Relaxed structures: Fd-3m ZnGa2O4(100) on C2/c Li3TaO4(001)

1 cell of ZnGa2O4(100) on 1 of Li3TaO4(001), with [011] along [1-10]; the film is strained by +1.6% and +1.3% in the plane and −1.8% along its normal. The learned potential PET-MAD placed the film on the substrate, for up to three pairs of terminations. DFT then relaxed up to 6 Å on each side of the interface, with the rest of the substrate held and the rest of the film rigid, and the same atoms of each slab alone.

The interface (18 Ga, 30 Li, 76 O, 10 Ta and 9 Zn atoms), relaxed in r2SCAN+rVV10:
143
Lattice="5.9714 0 0 -0.0198 5.9714 0 0 0 53.76" pbc="T T F"
O 2.512 0.967 7.121
O 5.022 3.635 7.077
Li 0.892 2.075 7.282
Li 3.65 5.215 7.328
Li 0.328 5.115 7.358
O 5.27 0.812 7.486
Ta 3.943 2.138 7.551
O 2.321 3.66 7.564
Li 2.145 0.743 9.403
O 3.717 2.321 9.432
O 0.756 5.145 9.42
Li 5.519 0.715 9.502
Ta 2.016 3.764 9.461
O 0.841 2.291 9.556
Li 5.196 3.753 9.646
O 3.627 5.139 9.593
O 5.167 0.674 11.499
Li 0.757 1.998 11.545
Li 3.7 2.259 11.498
O 2.339 3.819 11.459
O 2.316 0.697 11.614
Ta 3.711 5.429 11.555
O 5.144 3.833 11.654
Li 0.726 5.319 11.664
Li 2.236 3.648 13.528
O 3.798 5.127 13.518
Li 2.231 1.005 13.616
O 0.669 2.297 13.561
Ta 5.217 3.532 13.608
Li 5.233 0.734 13.712
O 3.792 2.3 13.665
O 0.639 5.145 13.707
O 2.183 0.684 15.617
O 5.298 3.829 15.574
Li 3.733 5.22 15.57
Li 3.472 2.25 15.665
O 2.175 3.807 15.72
Ta 0.935 5.227 15.673
O 5.327 0.669 15.763
Li 0.829 2.236 15.753
Li 5.127 3.74 17.644
O 0.63 5.307 17.634
Ta 5.021 0.749 17.724
O 3.781 2.169 17.677
Li 2.484 3.726 17.732
Li 2.223 0.756 17.827
O 0.658 2.147 17.823
O 3.774 5.292 17.78
O 5.318 0.831 19.69
O 2.164 3.676 19.733
Li 0.723 5.242 19.685
Ta 0.74 2.444 19.789
O 5.287 3.679 19.836
Li 3.725 4.971 19.781
O 2.158 0.849 19.879
Li 3.72 2.328 19.869
O 0.814 2.143 21.746
Ta 2.238 0.552 21.843
Li 5.232 0.671 21.766
Li 5.197 3.986 21.837
O 3.641 5.286 21.8
O 3.619 2.168 21.947
Li 2.233 3.717 21.927
O 0.8 5.287 21.897
O 2.319 0.841 23.805
Li 0.76 2.263 23.782
O 5.142 3.681 23.831
Ta 3.932 2.25 23.927
Li 0.52 5.168 23.905
Li 3.833 5.251 23.928
O 5.183 0.839 23.96
O 2.267 3.609 24.046
Li 2.205 0.787 25.829
Li 5.451 0.635 25.909
O 3.629 2.338 25.86
O 0.788 5.096 25.886
Ta 2.252 3.933 26.006
O 3.593 5.206 26.002
Li 5.134 3.942 26.203
O 0.849 2.136 26.359
O 2.175 3.709 28.039
Ga 0.628 2.718 28.085
O 5.208 3.794 28.163
Zn 3.685 3.486 29.118
O 0.686 1.808 29.845
Ga 5.201 0.445 30.241
O 3.662 1.765 30.172
O 0.678 5.258 30.211
Ga 2.136 0.473 30.252
O 3.637 5.19 30.253
Zn 0.66 3.521 31.059
O 5.001 0.55 32.166
O 2.334 0.552 32.177
Ga 3.663 2.022 32.176
O 2.306 3.494 32.231
O 4.999 3.501 32.232
Ga 3.644 4.995 32.199
Zn 0.678 0.515 33.232
O 3.662 2.161 34.148
O 3.647 4.84 34.148
Ga 2.163 3.5 34.221
Ga 5.148 3.499 34.221
O 0.676 2.16 34.295
O 0.661 4.839 34.296
Zn 3.665 0.515 35.243
O 2.01 3.506 36.192
O 5.302 3.493 36.191
O 2.02 0.521 36.338
O 5.312 0.508 36.337
Ga 0.675 2.008 36.266
Ga 0.664 4.993 36.267
Zn 3.656 3.499 37.287
O 0.671 1.854 38.236
O 0.666 5.147 38.236
Ga 2.173 0.513 38.309
Ga 5.158 0.514 38.309
O 3.656 1.854 38.384
O 3.652 5.145 38.383
Zn 0.67 3.501 39.331
O 2.326 0.507 40.279
O 5.005 0.52 40.28
Ga 3.659 2.007 40.354
O 2.317 3.494 40.425
O 4.996 3.506 40.426
Ga 3.65 4.993 40.353
Zn 0.679 0.523 41.335
O 3.656 2.162 42.333
O 3.658 4.839 42.331
O 0.687 2.165 42.426
Ga 2.159 3.516 42.389
Ga 5.143 3.484 42.405
O 0.648 4.843 42.411
Zn 3.737 0.511 43.414
Ga 0.614 5.044 44.335
Ga 0.714 1.98 44.368
O 1.934 3.537 44.352
O 5.334 3.491 44.412
O 5.414 0.56 44.499
O 2.027 0.468 44.581
Zn 3.613 3.512 45.606
Ga 3.183 0.555 46.298
O 3.877 5.026 46.641
O 2.847 2.184 46.682

The strained slab of Fd-3m ZnGa2O4(100) alone (18 Ga, 36 O and 9 Zn atoms), relaxed in r2SCAN+rVV10:
63
Lattice="5.9714 0 0 -0.0198 5.9714 0 0 0 32" pbc="T T F"
O 4.982 2.7 6.618
O 2.121 3.804 6.665
Ga 0.637 3.05 7
Zn 3.649 3.489 7.666
O 0.73 1.891 8.707
O 0.611 5.278 8.787
Ga 2.124 0.488 8.948
Ga 5.189 0.593 8.913
O 3.626 1.812 8.933
O 3.664 5.205 8.878
Zn 0.678 3.604 9.861
O 2.326 0.522 10.873
O 5.001 0.565 10.857
Ga 3.645 2.037 10.888
Ga 3.672 5.017 10.875
O 2.319 3.534 10.955
O 4.999 3.532 10.951
Zn 0.673 0.546 11.938
O 3.664 2.195 12.856
Ga 2.165 3.533 12.929
Ga 5.151 3.532 12.929
O 3.65 4.873 12.857
O 0.679 2.193 13.004
O 0.664 4.873 13.004
Zn 3.668 0.549 13.952
O 2.012 3.539 14.9
O 5.305 3.526 14.9
O 5.315 0.541 15.046
O 2.023 0.554 15.047
Ga 0.677 2.041 14.974
Ga 0.667 5.026 14.975
Zn 3.659 3.532 15.996
O 0.674 1.888 16.945
O 0.669 5.18 16.944
Ga 2.175 0.547 17.017
Ga 5.161 0.547 17.017
O 3.659 1.887 17.092
O 3.655 5.179 17.092
Zn 0.672 3.534 18.04
O 2.329 0.54 18.988
O 5.008 0.553 18.988
Ga 3.662 2.041 19.063
O 2.32 3.527 19.134
O 4.998 3.54 19.135
Ga 3.653 5.027 19.062
Zn 0.682 0.557 20.043
O 3.659 2.195 21.041
O 3.661 4.873 21.04
O 0.689 2.198 21.134
Ga 2.162 3.549 21.098
Ga 5.146 3.517 21.113
O 0.651 4.877 21.119
Zn 3.74 0.544 22.122
Ga 0.617 5.077 23.043
Ga 0.717 2.013 23.076
O 5.337 3.524 23.121
O 1.936 3.57 23.061
O 5.416 0.594 23.208
O 2.03 0.501 23.289
Zn 3.616 3.545 24.315
Ga 3.186 0.589 25.006
O 3.88 5.059 25.349
O 2.85 2.217 25.39

The interface (18 Ga, 30 Li, 76 O, 10 Ta and 9 Zn atoms), relaxed in r2SCAN+rVV10:
143
Lattice="5.9714 0 0 -0.0198 5.9714 0 0 0 53.76" pbc="T T F"
O 3.631 5.465 7.085
O 0.967 1.978 7.16
Li 5.227 0.831 7.29
Li 2.076 3.593 7.38
Li 5.08 4.143 7.39
O 0.797 5.197 7.523
Ta 2.146 0.547 7.58
O 3.642 2.212 7.6
Li 0.748 2.277 9.412
O 2.333 0.769 9.464
Ta 3.948 2.307 9.496
O 5.16 3.726 9.459
Li 0.451 5.229 9.534
O 5.179 0.869 9.581
O 2.318 3.642 9.628
Li 3.829 5.284 9.707
Li 2.15 0.758 11.533
O 3.622 2.334 11.492
O 0.794 5.15 11.537
Li 5.468 0.767 11.584
Ta 2.029 3.725 11.589
O 0.797 2.309 11.654
Li 5.204 3.742 11.703
O 3.643 5.137 11.693
Li 3.721 2.259 13.55
O 5.162 0.693 13.597
Li 0.752 1.988 13.645
O 2.324 3.819 13.554
O 2.313 0.696 13.7
O 5.136 3.837 13.743
Li 0.727 5.316 13.733
Ta 3.718 5.433 13.653
Li 2.236 3.648 15.624
O 3.798 5.127 15.614
Li 2.231 1.005 15.712
O 0.669 2.297 15.657
Ta 5.217 3.532 15.704
Li 5.233 0.734 15.807
O 3.792 2.3 15.76
O 0.639 5.145 15.803
O 2.183 0.684 17.712
O 5.298 3.829 17.67
Li 3.733 5.22 17.665
Li 0.829 2.236 17.849
Li 3.472 2.25 17.761
O 2.175 3.807 17.816
Ta 0.935 5.227 17.769
O 5.327 0.669 17.858
Li 5.127 3.74 19.739
O 0.63 5.307 19.729
Ta 5.021 0.749 19.819
O 3.781 2.169 19.772
Li 2.484 3.726 19.827
Li 2.223 0.756 19.922
O 0.658 2.147 19.918
O 3.774 5.292 19.875
O 5.317 0.828 21.785
O 2.161 3.677 21.832
Li 0.723 5.241 21.8
Ta 0.74 2.443 21.884
O 5.285 3.671 21.933
Li 3.728 4.984 21.876
O 2.164 0.861 21.982
Li 3.718 2.322 21.959
O 0.816 2.141 23.843
Li 5.243 0.649 23.866
Li 5.144 3.954 23.941
O 3.644 5.29 23.879
Ta 2.24 0.543 23.953
Li 2.248 3.723 23.982
O 0.808 5.268 23.992
O 3.608 2.195 24.079
O 2.327 0.845 25.89
Li 0.777 2.265 25.852
O 5.091 3.665 25.924
Li 0.577 5.043 25.936
O 5.21 0.853 26.039
Ta 3.94 2.191 26.038
Li 3.902 5.282 26.197
O 2.13 3.634 26.332
O 3.662 2.294 28.056
Ga 2.673 3.842 28.073
O 3.753 5.23 28.17
Zn 3.435 0.776 29.124
O 1.749 3.786 29.83
O 1.715 0.81 30.168
Ga 0.421 2.342 30.248
O 5.201 3.777 30.213
Ga 0.379 5.248 30.234
O 5.142 0.821 30.251
Zn 3.461 3.805 31.052
Ga 1.975 0.807 32.172
Ga 4.948 0.816 32.196
O 0.506 2.142 32.173
O 3.446 2.159 32.227
O 0.483 5.446 32.161
O 3.432 5.436 32.227
Zn 0.457 3.798 33.227
O 2.114 0.813 34.144
O 4.793 0.807 34.145
Ga 3.446 2.304 34.217
Ga 3.437 5.29 34.217
O 2.102 3.799 34.292
O 4.782 3.792 34.292
Zn 0.468 0.811 35.239
O 3.44 2.458 36.188
O 3.444 5.136 36.188
O 0.455 2.458 36.333
Ga 1.95 3.797 36.262
Ga 4.935 3.796 36.263
O 0.459 5.137 36.335
Zn 3.451 0.812 37.283
O 1.797 3.793 38.233
O 5.09 3.798 38.232
Ga 0.461 2.304 38.305
Ga 0.451 5.29 38.305
O 1.806 0.806 38.38
O 5.098 0.813 38.38
Zn 3.444 3.796 39.327
Ga 4.946 0.811 40.35
O 0.468 2.151 40.276
O 0.444 5.443 40.276
Ga 1.96 0.81 40.351
O 3.454 2.151 40.422
O 3.431 5.444 40.421
Zn 0.466 3.796 41.331
O 2.114 0.807 42.329
O 4.792 0.818 42.328
Ga 3.431 2.299 42.401
O 2.107 3.809 42.422
O 4.786 3.779 42.407
Ga 3.453 5.286 42.385
Zn 0.463 0.883 43.41
Ga 4.986 3.746 44.331
O 3.475 5.061 44.348
O 3.437 2.489 44.408
Ga 1.922 3.836 44.364
O 0.507 2.559 44.496
O 0.406 5.144 44.577
Zn 3.464 0.769 45.602
Ga 0.509 0.329 46.294
O 4.978 1.038 46.637
O 2.119 5.969 46.678

The interface (18 Ga, 30 Li, 76 O, 10 Ta and 9 Zn atoms), relaxed in r2SCAN+rVV10:
143
Lattice="5.9714 0 0 -0.0198 5.9714 0 0 0 53.76" pbc="T T F"
O 3.631 5.465 6.999
O 0.967 1.978 7.074
Li 5.227 0.831 7.204
Li 2.076 3.593 7.294
Li 5.08 4.143 7.304
O 0.797 5.197 7.437
Ta 2.146 0.547 7.494
O 3.642 2.212 7.514
Li 0.748 2.277 9.326
O 2.333 0.769 9.377
Ta 3.948 2.307 9.41
O 5.16 3.726 9.373
Li 0.451 5.229 9.448
O 5.179 0.869 9.494
O 2.318 3.642 9.542
Li 3.829 5.284 9.62
Li 2.15 0.758 11.446
O 3.622 2.334 11.406
Li 5.468 0.767 11.498
Ta 2.029 3.725 11.503
O 0.794 5.15 11.451
O 0.797 2.309 11.568
Li 5.204 3.742 11.616
O 3.643 5.137 11.607
O 5.162 0.693 13.511
Li 3.721 2.259 13.464
O 2.324 3.819 13.468
O 2.313 0.696 13.614
Li 0.752 1.988 13.559
Li 0.727 5.316 13.647
Ta 3.718 5.433 13.567
O 5.136 3.837 13.657
Li 2.236 3.648 15.537
O 3.798 5.127 15.528
Li 2.231 1.005 15.625
O 0.669 2.297 15.571
Ta 5.217 3.532 15.618
Li 5.233 0.734 15.721
O 3.792 2.3 15.674
O 0.639 5.145 15.716
O 2.183 0.684 17.626
O 5.298 3.829 17.584
Li 3.733 5.22 17.579
Li 3.472 2.25 17.675
O 2.175 3.807 17.73
Ta 0.935 5.227 17.683
O 5.327 0.669 17.772
Li 0.829 2.236 17.763
O 0.63 5.307 19.643
Ta 5.021 0.749 19.733
O 3.781 2.169 19.686
Li 2.484 3.726 19.741
Li 5.127 3.74 19.653
Li 2.223 0.756 19.836
O 0.658 2.147 19.832
O 3.774 5.292 19.789
O 5.316 0.831 21.698
O 2.165 3.679 21.744
Li 0.716 5.244 21.709
Ta 0.748 2.448 21.789
O 5.29 3.673 21.849
Li 3.728 4.971 21.803
O 2.159 0.866 21.897
Li 3.724 2.321 21.89
Li 5.207 0.645 23.747
O 0.811 2.15 23.758
O 3.626 5.278 23.814
Ta 2.197 0.534 23.87
Li 5.235 3.96 23.875
O 0.774 5.278 23.889
O 3.645 2.156 23.994
Li 2.238 3.723 23.954
Li 0.766 2.334 25.703
O 2.266 0.862 25.788
Li 3.85 5.151 25.782
Ta 3.921 2.205 25.943
O 5.157 3.613 25.867
O 5.109 0.779 26.075
O 2.351 3.668 26.096
Li 0.536 5.351 26.254
O 3.427 2.309 27.956
Ga 2.192 3.701 27.951
O 1.011 5.042 28.142
Zn 3.628 1.129 29.371
Ga 0.596 5.072 29.95
O 2.031 3.508 29.995
O 5.354 3.565 30.112
O 1.959 0.687 30.233
O 5.305 0.657 30.169
Ga 0.644 2.198 30.339
Zn 3.689 3.571 31.117
O 0.647 5.218 32.046
Ga 2.141 0.55 32.179
Ga 5.147 0.541 32.182
O 0.647 1.908 32.213
O 3.654 1.9 32.234
O 3.623 5.199 32.233
Zn 0.642 3.616 33.2
O 2.303 0.564 34.138
O 4.982 0.559 34.139
Ga 3.636 2.055 34.211
Ga 3.627 5.041 34.211
O 4.971 3.544 34.286
O 2.292 3.55 34.286
Zn 0.657 0.562 35.233
O 3.63 2.209 36.182
O 3.633 4.888 36.182
O 0.645 2.21 36.328
Ga 2.14 3.548 36.256
Ga 5.125 3.547 36.257
O 0.648 4.888 36.329
Zn 3.641 0.563 37.277
O 1.987 3.544 38.227
O 5.279 3.55 38.226
Ga 0.651 2.055 38.299
Ga 0.641 5.041 38.299
O 1.996 0.558 38.374
O 5.287 0.565 38.374
Zn 3.633 3.548 39.321
Ga 2.149 0.562 40.345
Ga 5.135 0.563 40.344
O 0.657 1.902 40.27
O 0.634 5.195 40.27
O 3.644 1.903 40.417
O 3.62 5.195 40.416
Zn 0.571 3.548 41.355
O 2.315 0.579 42.313
O 4.974 0.568 42.318
O 2.29 3.515 42.34
Ga 3.664 2.056 42.382
Ga 3.639 5.027 42.379
O 4.941 3.54 42.518
Zn 0.646 0.687 43.386
Ga 2.007 3.519 44.212
O 3.498 4.846 44.326
O 3.539 2.198 44.444
O 0.698 4.948 44.405
O 0.603 2.302 44.493
Ga 5.069 3.54 44.634
Zn 3.095 0.523 45.34
Ga 0.587 5.215 46.331
O 5.168 4.164 46.429
O 1.99 0.168 46.793

The strained slab of Fd-3m ZnGa2O4(100) alone (18 Ga, 36 O and 9 Zn atoms), relaxed in r2SCAN+rVV10:
63
Lattice="5.9714 0 0 -0.0198 5.9714 0 0 0 33.6" pbc="T T F"
O 3.268 2.268 7.293
O 1.224 4.995 7.643
Ga 2.303 3.627 7.735
Zn 3.614 1.161 8.746
Ga 0.629 5.114 9.44
O 5.281 0.673 9.639
O 5.378 3.599 9.592
O 1.962 0.71 9.748
O 2.051 3.509 9.662
Ga 0.63 2.201 9.869
Zn 3.756 3.573 10.686
O 0.633 5.24 11.555
Ga 2.14 0.563 11.693
Ga 5.139 0.552 11.696
O 0.63 1.918 11.736
O 3.659 1.904 11.765
O 3.631 5.215 11.758
Zn 0.647 3.636 12.718
O 2.305 0.579 13.66
O 4.984 0.573 13.661
Ga 3.638 2.07 13.733
Ga 3.629 5.055 13.733
O 2.294 3.565 13.808
O 4.973 3.558 13.808
Zn 0.659 0.577 14.755
O 3.631 2.224 15.704
O 3.635 4.902 15.704
O 0.646 2.224 15.85
Ga 2.142 3.562 15.778
Ga 5.127 3.562 15.779
O 0.65 4.903 15.851
Zn 3.643 0.578 16.799
O 1.988 3.559 17.749
O 5.281 3.564 17.748
Ga 0.653 2.07 17.821
Ga 0.642 5.055 17.821
O 1.998 0.572 17.896
O 5.289 0.579 17.896
Zn 3.635 3.562 18.843
O 0.659 1.917 19.792
O 0.636 5.209 19.792
Ga 2.151 0.576 19.867
Ga 5.137 0.577 19.866
O 3.646 1.917 19.939
O 3.622 5.21 19.938
Zn 0.572 3.562 20.878
O 2.317 0.593 21.835
O 4.975 0.582 21.84
Ga 3.665 2.07 21.904
O 2.292 3.529 21.861
Ga 3.641 5.041 21.901
O 4.943 3.554 22.04
Zn 0.648 0.701 22.908
Ga 2.009 3.533 23.734
O 3.499 4.86 23.848
O 0.7 4.962 23.927
O 3.541 2.212 23.966
O 0.605 2.316 24.015
Ga 5.071 3.555 24.156
Zn 3.097 0.537 24.862
Ga 0.589 5.229 25.853
O 5.17 4.178 25.951
O 1.991 0.182 26.316
